Relaxed point defects in RuO4 (P-43n)

Each is one defect in a periodic cell, named by the atoms that it adds and removes. Nearby atoms may have rearranged, and its site needn't be the most stable one. Unless it was free, the lattice is the bulk crystal's, which may come from another functional.

One interstitial Fe atom (FeO64Ru16, charge +4, atomic moments summing to 2 μB), loosely relaxed in r2SCAN+rVV10:
81
Lattice="8.3081 8.3081 0 8.3081 0 -8.3081 0 8.3081 -8.3081" pbc="T T T"
Ru 8.29 8.315 -16.536
O 11.317 11.399 -15.568
O 13.584 13.475 -15.577
O 15.611 15.618 -15.605
O 9.25 9.243 -15.503
O 11.563 9.209 -13.613
O 13.302 15.667 -13.476
O 13.421 11.491 -13.416
O 11.432 13.38 -13.383
O 9.226 7.257 -13.079
O 7.316 9.335 -13.078
O 9.352 11.123 -13.09
O 15.393 13.881 -13.036
Ru 12.414 12.416 -12.419
Ru 8.276 6.278 -12.11
Ru 8.233 10.354 -12.129
O 15.568 11.062 -11.766
O 11.455 11.393 -11.48
O 9.248 13.597 -11.475
O 9.245 5.107 -11.424
O 13.485 9.239 -11.419
O 5.008 9.309 -11.41
O 7.225 11.469 -11.412
O 13.351 13.388 -11.414
O 11.396 15.642 -11.28
O 11.447 7.385 -11.233
O 9.09 9.413 -10.868
O 7.559 7.267 -10.82
Ru 4.094 8.331 -10.382
Ru 12.555 8.328 -10.354
O 9.756 7.057 -9.411
O 13.548 7.324 -9.448
O 5.142 7.393 -9.438
O 3.171 9.311 -9.367
O 9.422 3.083 -9.264
O 7.286 5.005 -9.301
O 11.407 4.968 -9.28
Ru 8.612 8.242 -9.306
O 11.672 9.346 -9.341
O 6.866 9.456 -9.259
O 5.173 11.694 -9.349
O 9.327 11.691 -9.288
O 15.651 9.314 -9.195
O 13.557 11.472 -9.201
O 7.205 13.492 -9.197
O 11.363 13.554 -9.208
O 9.271 15.677 -9.219
Ru 6.263 4.132 -8.274
Ru 10.391 4.053 -8.292
Ru 6.172 12.532 -8.31
Ru 10.361 12.586 -8.275
O 8.995 9.544 -8.111
O 7.586 7.673 -7.859
Fe 7.156 9.45 -7.559
O 9.426 5.107 -7.394
O 5.349 5.208 -7.352
O 7.084 11.326 -7.371
O 7.182 3.163 -7.251
O 11.56 7.278 -7.301
O 11.278 11.523 -7.35
O 3.286 7.31 -7.238
O 9.428 13.539 -7.244
O 5.375 9.209 -7.138
O 13.466 9.264 -7.127
Ru 12.41 8.293 -6.252
Ru 4.236 8.214 -6.213
O 7.601 9.367 -5.69
O 11.32 9.276 -5.422
O 9.347 7.095 -5.256
O 7.355 5.212 -5.165
O 5.084 7.189 -5.209
O 9.33 11.493 -5.161
O 5.103 3.189 -5.144
O 3.182 5.179 -5.131
Ru 8.394 10.319 -4.43
Ru 4.135 4.163 -4.174
Ru 8.335 6.218 -4.234
O 9.348 9.341 -3.478
O 7.362 7.292 -3.367
O 3.136 3.188 -3.23
O 5.117 5.099 -3.17

One interstitial Fe atom (FeO64Ru16, atomic moments summing to 3.9 μB), loosely relaxed in r2SCAN+rVV10:
81
Lattice="8.3081 8.3081 0 8.3081 0 -8.3081 0 8.3081 -8.3081" pbc="T T T"
O 9.25 9.295 -15.59
O 11.325 11.443 -15.608
O 13.552 13.462 -15.587
O 15.605 15.67 -15.621
O 13.356 15.645 -13.559
O 11.494 9.239 -13.505
O 15.627 13.586 -13.513
O 9.285 7.21 -13.396
O 13.438 11.47 -13.403
O 11.459 13.379 -13.387
O 7.378 9.335 -13.163
O 9.4 11.149 -13.12
Ru 8.302 6.186 -12.489
Ru 12.476 12.447 -12.42
Ru 8.304 10.314 -12.153
O 9.271 5.163 -11.57
O 7.335 7.106 -11.453
O 15.634 11.32 -11.539
O 13.456 13.456 -11.496
O 9.304 13.602 -11.476
O 13.509 9.235 -11.359
O 5.042 9.267 -11.407
O 7.298 11.394 -11.352
O 11.557 11.478 -11.396
O 11.531 7.314 -11.346
O 11.395 15.648 -11.327
O 9.157 9.355 -10.983
Ru 4.101 8.308 -10.391
Ru 12.528 8.273 -10.384
O 9.36 7.062 -9.546
O 5.096 7.325 -9.455
O 13.49 7.286 -9.415
O 3.175 9.298 -9.387
O 7.009 9.32 -9.447
O 11.56 9.26 -9.42
O 9.413 11.692 -9.371
O 9.418 3.183 -9.282
O 7.23 5.102 -9.265
O 15.635 9.316 -9.252
O 7.189 13.405 -9.262
O 11.383 5.102 -9.233
O 5.178 11.539 -9.248
O 13.574 11.496 -9.238
O 11.408 13.556 -9.217
O 9.254 15.668 -9.245
Ru 8.476 8.401 -9.059
Ru 8.284 0.027 -8.271
Ru 10.385 4.133 -8.282
Ru 6.251 4.159 -8.274
Ru 6.183 12.486 -8.276
Ru 10.392 12.562 -8.314
O 9.09 9.557 -7.782
O 7.513 7.651 -7.564
O 11.313 11.498 -7.389
O 7.202 3.178 -7.287
O 9.422 5.114 -7.312
O 5.299 5.163 -7.313
O 7.125 11.385 -7.288
O 9.423 13.497 -7.298
O 11.464 7.34 -7.24
O 3.207 7.366 -7.209
O 13.416 9.288 -7.179
Fe 7.175 9.414 -7.235
O 5.236 9.326 -7.107
Ru 4.173 8.291 -6.182
Ru 12.408 8.314 -6.244
O 5.164 7.281 -5.261
O 11.404 9.291 -5.308
O 7.4 9.399 -5.275
O 9.3 7.181 -5.171
O 5.136 3.158 -5.117
O 3.209 5.124 -5.143
O 7.386 5.21 -5.142
O 9.311 11.369 -5.141
Ru 4.165 4.145 -4.159
Ru 8.332 6.223 -4.183
Ru 8.347 10.373 -4.179
O 3.172 3.189 -3.191
O 5.138 5.11 -3.178
O 7.334 7.207 -3.245
O 9.308 9.392 -3.209

One interstitial Fe atom (FeO64Ru16, charge -2, atomic moments summing to 1.9 μB), loosely relaxed in r2SCAN+rVV10:
81
Lattice="8.3081 8.3081 0 8.3081 0 -8.3081 0 8.3081 -8.3081" pbc="T T T"
O 9.272 9.295 -15.639
O 11.34 11.442 -15.616
O 13.556 13.419 -15.596
O 15.641 15.643 -15.641
O 11.483 9.301 -13.564
O 13.404 15.658 -13.579
O 15.621 13.595 -13.455
O 9.293 7.206 -13.428
O 7.321 9.404 -13.398
O 9.272 11.342 -13.387
O 13.421 11.496 -13.426
O 11.472 13.439 -13.434
Ru 8.311 6.224 -12.468
Ru 12.448 12.47 -12.451
Ru 8.287 10.378 -12.413
O 9.278 5.213 -11.528
O 7.354 7.184 -11.454
O 7.307 11.355 -11.451
O 15.606 11.354 -11.499
O 11.478 11.492 -11.474
O 13.428 13.447 -11.482
O 9.264 13.579 -11.476
O 11.539 7.337 -11.402
O 5.13 9.276 -11.372
O 9.248 9.414 -11.413
O 13.471 9.294 -11.344
O 11.475 15.652 -11.34
Ru 4.156 8.319 -10.38
Ru 12.484 8.306 -10.397
O 9.542 7.08 -9.539
O 5.132 7.349 -9.409
O 13.442 7.326 -9.412
O 3.199 9.311 -9.407
O 11.474 9.268 -9.441
O 9.411 3.168 -9.285
O 11.396 5.068 -9.268
O 7.206 5.167 -9.255
O 15.634 9.284 -9.283
O 5.193 11.504 -9.297
O 9.411 11.491 -9.268
O 13.571 11.522 -9.264
O 11.34 13.452 -9.263
O 9.282 15.647 -9.281
O 7.259 13.356 -9.249
O 7.271 9.275 -9.091
Ru 8.55 8.06 -8.59
Ru 8.305 0.005 -8.307
Ru 10.395 4.121 -8.299
Ru 6.234 4.186 -8.286
Ru 6.199 12.438 -8.294
Ru 10.38 12.462 -8.291
O 9.045 9.348 -7.369
O 7.201 3.207 -7.31
O 9.437 5.121 -7.33
O 5.265 5.161 -7.31
O 3.234 7.396 -7.26
O 7.358 7.54 -7.302
O 7.129 11.337 -7.271
O 11.369 11.484 -7.334
O 9.408 13.421 -7.299
O 11.438 7.368 -7.208
O 13.407 9.3 -7.213
Fe 7.142 9.477 -7.157
O 5.304 9.319 -7.104
Ru 4.188 8.306 -6.188
Ru 12.429 8.33 -6.238
O 11.466 9.308 -5.261
O 7.287 9.504 -5.311
O 5.123 7.311 -5.191
O 5.138 3.172 -5.139
O 3.203 5.141 -5.142
O 7.338 5.25 -5.145
O 9.275 7.2 -5.133
O 9.308 11.427 -5.116
Ru 4.162 4.152 -4.166
Ru 8.297 6.233 -4.163
Ru 8.303 10.422 -4.191
O 9.241 9.349 -3.267
O 3.169 3.181 -3.206
O 5.133 5.111 -3.171
O 7.306 7.207 -3.207

One interstitial Fe atom (FeO64Ru16, charge -1, atomic moments summing to 1.2 μB), loosely relaxed in r2SCAN+rVV10:
81
Lattice="8.3081 8.3081 0 8.3081 0 -8.3081 0 8.3081 -8.3081" pbc="T T T"
O 9.246 9.236 -15.658
O 11.263 11.534 -15.678
O 15.541 15.61 -15.674
O 13.537 13.421 -15.611
Fe 10.257 10.366 -14.64
O 11.5 9.274 -13.787
O 13.444 15.645 -13.569
O 15.655 13.574 -13.464
O 9.232 7.277 -13.445
O 9.233 11.22 -13.367
O 13.456 11.505 -13.426
O 11.504 13.433 -13.42
O 7.134 9.409 -13.239
Ru 8.292 6.259 -12.481
Ru 12.493 12.478 -12.44
Ru 8.149 10.347 -12.245
O 9.3 5.312 -11.517
O 7.287 7.182 -11.494
O 15.654 11.353 -11.479
O 11.514 11.489 -11.487
O 13.46 13.45 -11.464
O 9.312 13.531 -11.497
O 11.447 7.403 -11.397
O 13.419 9.321 -11.401
O 5.089 9.293 -11.306
O 9.168 9.366 -11.309
O 7.237 11.459 -11.346
O 11.456 15.644 -11.349
Ru 4.13 8.284 -10.357
Ru 12.45 8.346 -10.425
O 9.426 3.335 -9.466
O 13.43 7.351 -9.485
O 5.123 7.282 -9.436
O 11.504 9.319 -9.424
O 15.62 9.258 -9.38
O 7.205 5.109 -9.311
O 11.455 5.281 -9.346
O 9.283 7.365 -9.313
O 3.163 9.225 -9.342
O 7.302 9.265 -9.252
O 9.412 11.501 -9.252
O 13.59 11.455 -9.26
O 7.147 13.428 -9.268
O 11.36 13.435 -9.275
O 9.243 15.551 -9.299
O 5.233 11.45 -9.222
Ru 10.367 4.329 -8.462
Ru 6.272 4.128 -8.309
Ru 8.314 8.306 -8.304
Ru 6.204 12.449 -8.274
Ru 10.393 12.473 -8.286
O 7.281 3.163 -7.358
O 9.387 5.268 -7.438
O 5.322 5.1 -7.311
O 7.376 7.292 -7.338
O 5.306 9.16 -7.266
O 9.281 9.286 -7.332
O 7.203 11.501 -7.3
O 11.364 11.494 -7.316
O 9.437 13.454 -7.306
O 3.358 7.14 -7.227
O 11.507 7.361 -7.209
O 13.455 9.308 -7.184
Ru 4.331 8.173 -6.292
Ru 12.478 8.325 -6.226
O 11.498 9.291 -5.252
O 7.384 5.231 -5.154
O 5.229 7.284 -5.161
O 5.132 3.206 -5.139
O 3.176 5.139 -5.106
O 9.318 7.185 -5.119
O 7.364 9.41 -5.113
O 9.299 11.363 -5.115
Ru 8.341 6.199 -4.162
Ru 4.164 4.165 -4.148
Ru 8.331 10.387 -4.139
O 3.206 3.18 -3.171
O 5.138 5.136 -3.177
O 7.357 7.153 -3.184
O 9.312 9.425 -3.164
Ru 8.221 8.237 -0.07

One interstitial Fe atom (FeO64Ru16, charge +1, atomic moments summing to 2.8 μB), loosely relaxed in r2SCAN+rVV10:
81
Lattice="8.3081 8.3081 0 8.3081 0 -8.3081 0 8.3081 -8.3081" pbc="T T T"
O 11.354 11.43 -15.654
O 13.601 13.398 -15.658
O 15.646 15.624 -15.663
O 9.281 9.265 -15.622
O 11.536 9.293 -13.601
O 13.403 15.652 -13.584
O 15.575 13.668 -13.459
O 9.249 7.255 -13.4
O 7.322 9.407 -13.396
O 9.284 11.336 -13.413
O 13.438 11.499 -13.444
O 11.494 13.443 -13.412
Ru 8.288 6.245 -12.464
Ru 12.471 12.463 -12.454
Ru 8.3 10.385 -12.432
O 9.276 5.223 -11.573
O 15.596 11.318 -11.502
O 7.324 11.364 -11.468
O 11.506 11.483 -11.484
O 13.455 13.425 -11.479
O 9.275 13.578 -11.49
O 11.467 7.344 -11.351
O 5.125 9.306 -11.416
O 13.446 9.264 -11.354
O 9.263 9.415 -11.448
O 7.35 7.168 -11.326
O 11.563 15.6 -11.287
Ru 4.268 8.286 -10.392
Ru 12.459 8.302 -10.38
O 5.413 7.312 -9.516
O 9.196 7.131 -9.445
O 13.424 7.31 -9.419
O 11.504 9.287 -9.411
O 5.196 11.516 -9.356
O 9.381 3.207 -9.273
O 3.365 9.232 -9.334
O 15.643 9.3 -9.26
O 9.422 11.501 -9.306
O 13.635 11.568 -9.268
O 7.233 13.372 -9.273
O 9.288 15.668 -9.294
O 11.35 5.118 -9.247
Ru 7.562 7.352 -9.186
O 11.352 13.457 -9.237
O 7.167 5.355 -9.088
O 7.234 9.17 -9.078
Ru 6.207 12.411 -8.359
Ru 8.308 0.003 -8.306
Ru 10.383 4.134 -8.281
Ru 10.377 12.45 -8.299
Ru 6.209 4.199 -8.187
O 7.305 7.567 -7.366
O 7.122 11.301 -7.385
O 9.441 5.098 -7.275
Fe 7.43 9.391 -7.275
O 11.347 11.46 -7.343
O 9.392 13.391 -7.302
O 7.199 3.223 -7.246
O 5.165 5.087 -7.209
O 11.461 7.347 -7.22
O 3.314 7.376 -7.248
O 13.395 9.31 -7.192
O 9.049 9.532 -7.231
O 5.329 9.298 -7.111
Ru 4.238 8.318 -6.209
Ru 12.42 8.319 -6.24
O 11.437 9.275 -5.261
O 7.313 9.482 -5.298
O 7.346 5.271 -5.16
O 5.129 7.309 -5.211
O 5.102 3.179 -5.12
O 3.162 5.132 -5.104
O 9.293 7.21 -5.126
O 9.293 11.365 -5.084
Ru 8.311 6.236 -4.17
Ru 8.284 10.384 -4.174
Ru 4.135 4.149 -4.14
O 3.165 3.171 -3.168
O 5.115 5.114 -3.168
O 7.319 7.206 -3.211
O 9.212 9.365 -3.213

One interstitial Fe atom (FeO64Ru16, charge +3, atomic moments summing to 2.8 μB), loosely relaxed in r2SCAN+rVV10:
81
Lattice="8.3081 8.3081 0 8.3081 0 -8.3081 0 8.3081 -8.3081" pbc="T T T"
O 11.356 11.427 -15.668
O 13.611 13.408 -15.669
O 15.648 15.616 -15.67
O 9.28 9.262 -15.618
O 11.538 9.305 -13.608
O 13.406 15.654 -13.583
O 9.233 7.268 -13.396
O 7.319 9.409 -13.384
O 9.277 11.339 -13.406
O 13.446 11.502 -13.448
O 11.501 13.444 -13.411
O 15.571 13.693 -13.441
Ru 8.287 6.264 -12.453
Ru 12.472 12.461 -12.454
Ru 8.301 10.386 -12.422
O 9.278 5.229 -11.591
O 15.598 11.282 -11.503
O 11.507 11.479 -11.491
O 13.457 13.419 -11.469
O 9.27 13.575 -11.503
O 5.112 9.291 -11.425
O 13.449 9.261 -11.356
O 9.265 9.408 -11.442
O 7.321 11.353 -11.449
O 7.362 7.194 -11.296
O 11.459 7.345 -11.347
O 11.571 15.589 -11.28
Ru 4.277 8.271 -10.401
Ru 12.462 8.3 -10.381
O 5.438 7.316 -9.499
O 9.184 7.153 -9.407
O 13.425 7.304 -9.424
O 3.354 9.198 -9.359
O 11.51 9.284 -9.405
O 5.213 11.543 -9.368
O 9.377 3.206 -9.287
O 11.348 5.112 -9.264
O 15.641 9.311 -9.255
O 9.407 11.508 -9.292
O 7.231 13.37 -9.276
O 9.289 15.68 -9.304
Ru 7.57 7.352 -9.181
O 13.654 11.554 -9.247
O 11.357 13.46 -9.232
O 7.16 5.365 -9.098
O 7.287 9.167 -9.067
Ru 6.209 12.423 -8.357
Ru 8.307 0.005 -8.308
Ru 10.383 4.129 -8.295
Ru 10.372 12.461 -8.296
Ru 6.208 4.202 -8.182
O 7.35 7.582 -7.37
O 7.135 11.302 -7.374
O 7.199 3.222 -7.267
O 9.433 5.103 -7.301
Fe 7.386 9.406 -7.256
O 11.332 11.468 -7.333
O 9.387 13.403 -7.299
O 5.16 5.047 -7.195
O 3.301 7.389 -7.242
O 11.466 7.352 -7.225
O 13.395 9.318 -7.188
O 9.025 9.55 -7.24
O 5.337 9.295 -7.141
Ru 4.231 8.328 -6.211
Ru 12.423 8.322 -6.241
O 11.432 9.273 -5.26
O 7.307 9.45 -5.313
O 7.336 5.267 -5.178
O 5.116 7.318 -5.216
O 5.107 3.187 -5.126
O 3.163 5.136 -5.096
O 9.281 7.212 -5.139
O 9.289 11.36 -5.048
Ru 8.303 6.226 -4.183
Ru 8.285 10.356 -4.169
Ru 4.138 4.146 -4.138
O 3.17 3.155 -3.173
O 5.118 5.103 -3.16
O 7.314 7.198 -3.224
O 9.21 9.346 -3.216

One interstitial Fe atom (FeO64Ru16, charge +3, atomic moments summing to 2.8 μB), loosely relaxed in HSE06:
81
Lattice="8.3081 8.3081 0 8.3081 0 -8.3081 0 8.3081 -8.3081" pbc="T T T"
O 11.344 11.436 -15.683
O 13.627 13.392 -15.679
O 15.659 15.63 -15.682
O 9.267 9.252 -15.631
O 11.548 9.289 -13.622
O 13.395 15.666 -13.598
O 9.224 7.254 -13.38
O 7.329 9.424 -13.371
O 9.263 11.328 -13.397
O 13.433 11.512 -13.437
O 11.512 13.433 -13.4
O 15.588 13.706 -13.425
Ru 12.47 12.459 -12.455
Ru 8.287 6.268 -12.448
Ru 8.302 10.387 -12.421
O 9.263 5.241 -11.599
O 9.256 9.421 -11.455
O 7.337 11.341 -11.456
O 15.613 11.269 -11.513
O 11.517 11.489 -11.503
O 13.446 13.404 -11.483
O 9.255 13.587 -11.511
O 5.106 9.277 -11.412
O 7.372 7.186 -11.307
O 11.466 7.36 -11.333
O 13.437 9.25 -11.341
O 11.589 15.601 -11.265
Ru 4.287 8.269 -10.398
Ru 12.46 8.3 -10.379
O 5.432 7.323 -9.508
O 9.152 7.166 -9.398
O 13.41 7.314 -9.434
O 3.373 9.186 -9.372
O 11.519 9.273 -9.415
O 9.389 3.218 -9.277
O 9.423 11.522 -9.282
O 5.226 11.551 -9.349
O 7.219 13.352 -9.261
O 9.279 15.696 -9.293
O 11.335 5.103 -9.249
Ru 7.566 7.354 -9.176
O 15.653 9.302 -9.244
O 13.669 11.572 -9.235
O 11.348 13.454 -9.219
O 7.149 5.361 -9.095
O 7.281 9.157 -9.071
Ru 6.215 12.416 -8.351
Ru 8.306 0.007 -8.308
Ru 10.383 4.128 -8.294
Ru 10.375 12.465 -8.297
Ru 6.211 4.212 -8.189
O 7.351 7.575 -7.38
O 7.13 11.312 -7.381
O 7.185 3.248 -7.279
O 9.446 5.09 -7.311
Fe 7.388 9.393 -7.265
O 9.006 9.534 -7.256
O 11.321 11.478 -7.349
O 9.403 13.393 -7.309
O 5.176 5.039 -7.209
O 3.313 7.397 -7.227
O 11.476 7.363 -7.216
O 13.381 9.31 -7.177
O 5.323 9.283 -7.132
Ru 4.233 8.327 -6.213
Ru 12.422 8.322 -6.244
O 11.441 9.257 -5.273
O 7.318 9.462 -5.302
O 7.35 5.281 -5.166
O 5.103 7.33 -5.226
O 5.096 3.199 -5.115
O 3.177 5.124 -5.082
O 9.272 7.2 -5.126
O 9.275 11.349 -5.038
Ru 8.304 6.228 -4.181
Ru 8.281 10.356 -4.174
Ru 4.139 4.145 -4.137
O 3.182 3.165 -3.184
O 5.107 5.089 -3.17
O 7.323 7.185 -3.235
O 9.196 9.359 -3.233

One interstitial Fe atom (FeO64Ru16, charge +2, atomic moments summing to 1.8 μB), loosely relaxed in HSE06:
81
Lattice="8.3081 8.3081 0 8.3081 0 -8.3081 0 8.3081 -8.3081" pbc="T T T"
O 11.349 11.433 -15.676
O 13.617 13.391 -15.671
O 15.656 15.638 -15.677
O 9.265 9.258 -15.632
O 11.54 9.278 -13.615
O 13.389 15.667 -13.595
O 9.236 7.25 -13.38
O 7.33 9.425 -13.378
O 9.27 11.324 -13.402
O 13.422 11.512 -13.433
O 11.503 13.431 -13.398
O 15.591 13.701 -13.438
Ru 8.288 6.262 -12.456
Ru 12.466 12.461 -12.453
Ru 8.303 10.388 -12.427
O 9.257 5.237 -11.595
O 9.254 9.425 -11.458
O 15.612 11.297 -11.521
O 7.34 11.351 -11.47
O 11.515 11.493 -11.495
O 13.443 13.41 -11.488
O 9.259 13.589 -11.498
O 5.117 9.278 -11.397
O 7.366 7.18 -11.338
O 11.468 7.361 -11.335
O 13.434 9.253 -11.338
O 11.578 15.615 -11.263
Ru 4.278 8.277 -10.389
Ru 12.456 8.303 -10.378
O 5.393 7.315 -9.505
O 9.181 7.139 -9.414
O 13.407 7.319 -9.431
O 3.368 9.2 -9.362
O 11.516 9.276 -9.416
O 9.394 3.216 -9.267
O 5.223 11.532 -9.336
O 9.433 11.522 -9.291
O 7.218 13.349 -9.26
O 9.275 15.693 -9.287
O 11.338 5.106 -9.236
Ru 7.591 7.361 -9.182
O 15.65 9.3 -9.245
O 13.663 11.584 -9.238
O 11.346 13.454 -9.223
O 7.159 5.339 -9.1
O 7.281 9.137 -9.106
Ru 8.304 0.009 -8.307
Ru 10.387 4.127 -8.285
Ru 6.211 12.413 -8.345
Ru 10.378 12.459 -8.3
Ru 6.213 4.221 -8.192
O 7.343 7.541 -7.409
O 7.115 11.34 -7.371
O 11.336 11.479 -7.357
O 7.182 3.254 -7.274
O 9.453 5.078 -7.29
Fe 7.408 9.385 -7.288
O 9.012 9.509 -7.259
O 9.406 13.388 -7.312
O 5.188 5.068 -7.217
O 3.308 7.384 -7.227
O 11.473 7.361 -7.212
O 13.38 9.306 -7.179
O 5.3 9.279 -7.12
Ru 4.227 8.317 -6.211
Ru 12.418 8.322 -6.243
O 11.444 9.26 -5.271
O 7.324 9.475 -5.272
O 7.358 5.277 -5.154
O 5.108 7.324 -5.226
O 5.095 3.194 -5.11
O 3.176 5.121 -5.085
O 9.28 7.193 -5.115
O 9.275 11.358 -5.062
Ru 8.309 6.23 -4.171
Ru 8.282 10.374 -4.181
Ru 4.138 4.145 -4.137
O 3.182 3.173 -3.178
O 5.105 5.096 -3.175
O 7.326 7.188 -3.227
O 9.198 9.373 -3.235

One interstitial Fe atom (FeO64Ru16, charge +1, atomic moments summing to 2.8 μB), loosely relaxed in HSE06:
81
Lattice="8.3081 8.3081 0 8.3081 0 -8.3081 0 8.3081 -8.3081" pbc="T T T"
O 11.349 11.438 -15.671
O 13.609 13.406 -15.67
O 15.653 15.645 -15.675
O 9.269 9.26 -15.636
O 11.519 9.263 -13.601
O 13.382 15.661 -13.604
O 15.601 13.666 -13.46
O 9.256 7.234 -13.408
O 7.331 9.421 -13.379
O 9.267 11.328 -13.402
O 13.42 11.504 -13.433
O 11.504 13.429 -13.4
Ru 8.297 6.245 -12.485
Ru 12.467 12.459 -12.454
Ru 8.302 10.385 -12.428
O 9.262 5.237 -11.59
O 9.261 9.427 -11.466
O 7.343 11.349 -11.467
O 15.628 11.319 -11.496
O 11.513 11.494 -11.494
O 13.445 13.407 -11.494
O 9.255 13.591 -11.494
O 7.368 7.169 -11.396
O 5.13 9.273 -11.404
O 11.475 7.357 -11.343
O 13.428 9.259 -11.333
O 11.57 15.621 -11.276
Ru 4.281 8.273 -10.394
Ru 12.45 8.304 -10.378
O 5.378 7.288 -9.534
O 9.173 7.103 -9.446
O 13.4 7.324 -9.425
O 11.499 9.272 -9.423
O 9.397 3.222 -9.264
O 3.389 9.202 -9.35
O 15.654 9.294 -9.251
O 5.224 11.535 -9.328
O 9.439 11.527 -9.316
O 13.647 11.571 -9.252
O 7.216 13.364 -9.267
O 9.276 15.686 -9.282
O 11.344 5.112 -9.23
Ru 7.567 7.357 -9.181
O 11.346 13.454 -9.228
O 7.166 5.309 -9.097
O 7.221 9.163 -9.084
Ru 8.307 0.009 -8.307
Ru 10.389 4.135 -8.281
Ru 6.21 12.428 -8.343
Ru 10.379 12.452 -8.31
Ru 6.215 4.199 -8.198
O 7.307 7.555 -7.373
O 7.116 11.369 -7.367
O 11.338 11.465 -7.375
O 7.187 3.243 -7.257
O 9.461 5.08 -7.28
Fe 7.457 9.379 -7.292
O 9.406 13.377 -7.319
O 5.186 5.079 -7.237
O 3.311 7.378 -7.227
O 11.457 7.36 -7.21
O 13.366 9.301 -7.185
O 9.044 9.552 -7.227
O 5.273 9.301 -7.089
Ru 4.219 8.315 -6.202
Ru 12.407 8.319 -6.244
O 11.44 9.258 -5.265
O 5.112 7.329 -5.217
O 7.334 9.493 -5.235
O 5.096 3.184 -5.106
O 3.181 5.113 -5.095
O 7.359 5.285 -5.148
O 9.286 7.198 -5.105
O 9.287 11.361 -5.055
Ru 8.308 6.239 -4.166
Ru 8.295 10.388 -4.155
Ru 4.142 4.144 -4.14
O 3.184 3.179 -3.176
O 5.11 5.099 -3.182
O 7.327 7.199 -3.22
O 9.217 9.382 -3.214

One interstitial Fe atom (FeO64Ru16, charge -1, atomic moments summing to 1.2 μB), loosely relaxed in HSE06:
81
Lattice="8.3081 8.3081 0 8.3081 0 -8.3081 0 8.3081 -8.3081" pbc="T T T"
O 9.223 9.228 -15.681
O 11.211 11.499 -15.686
O 15.574 15.55 -15.671
O 13.536 13.415 -15.621
Fe 10.246 10.289 -14.642
O 11.52 9.283 -13.711
O 13.442 15.664 -13.58
O 9.222 7.262 -13.43
O 9.278 11.224 -13.352
O 13.452 11.53 -13.398
O 11.525 13.435 -13.389
O 15.67 13.589 -13.449
O 7.181 9.459 -13.228
Ru 8.293 6.263 -12.479
Ru 12.498 12.488 -12.428
Ru 8.19 10.365 -12.207
O 9.289 5.328 -11.528
O 7.297 7.166 -11.501
O 15.677 11.341 -11.5
O 11.539 11.515 -11.476
O 9.293 13.546 -11.503
O 13.456 13.451 -11.467
O 11.466 7.414 -11.388
O 13.424 9.305 -11.388
O 7.211 11.448 -11.383
O 5.071 9.28 -11.281
O 9.201 9.37 -11.318
O 11.461 15.658 -11.329
Ru 12.46 8.342 -10.432
Ru 4.122 8.282 -10.347
O 9.451 3.309 -9.493
O 13.422 7.351 -9.505
O 5.102 7.29 -9.441
O 11.531 9.306 -9.442
O 15.641 9.258 -9.429
O 7.184 5.103 -9.315
O 11.415 5.298 -9.328
O 9.274 7.391 -9.305
O 3.172 9.208 -9.343
O 13.605 11.462 -9.252
O 7.11 13.409 -9.27
O 11.341 13.433 -9.261
O 9.179 15.567 -9.307
O 7.309 9.257 -9.226
O 5.222 11.46 -9.204
O 9.414 11.523 -9.243
Ru 10.345 4.306 -8.488
Ru 16.454 8.237 -8.383
Ru 6.275 4.128 -8.321
Ru 8.317 8.309 -8.302
Ru 6.182 12.451 -8.276
Ru 10.384 12.48 -8.288
O 9.445 5.294 -7.459
O 7.274 3.179 -7.387
O 5.338 5.081 -7.331
O 7.398 7.302 -7.349
O 9.275 9.277 -7.342
O 7.171 11.518 -7.313
O 11.346 11.507 -7.338
O 9.439 13.437 -7.313
O 11.537 7.378 -7.199
O 5.306 9.191 -7.199
O 13.458 9.304 -7.174
O 3.337 7.13 -7.149
Ru 4.323 8.184 -6.288
Ru 12.493 8.331 -6.229
O 11.519 9.284 -5.272
O 7.41 5.236 -5.159
O 5.216 7.263 -5.19
O 5.118 3.224 -5.134
O 3.176 5.123 -5.091
O 9.316 7.17 -5.105
O 7.38 9.417 -5.103
O 9.29 11.346 -5.122
Ru 4.162 4.167 -4.15
Ru 8.342 6.194 -4.17
Ru 8.339 10.385 -4.149
O 3.222 3.184 -3.189
O 5.12 5.129 -3.191
O 7.352 7.133 -3.219
O 9.313 9.435 -3.194
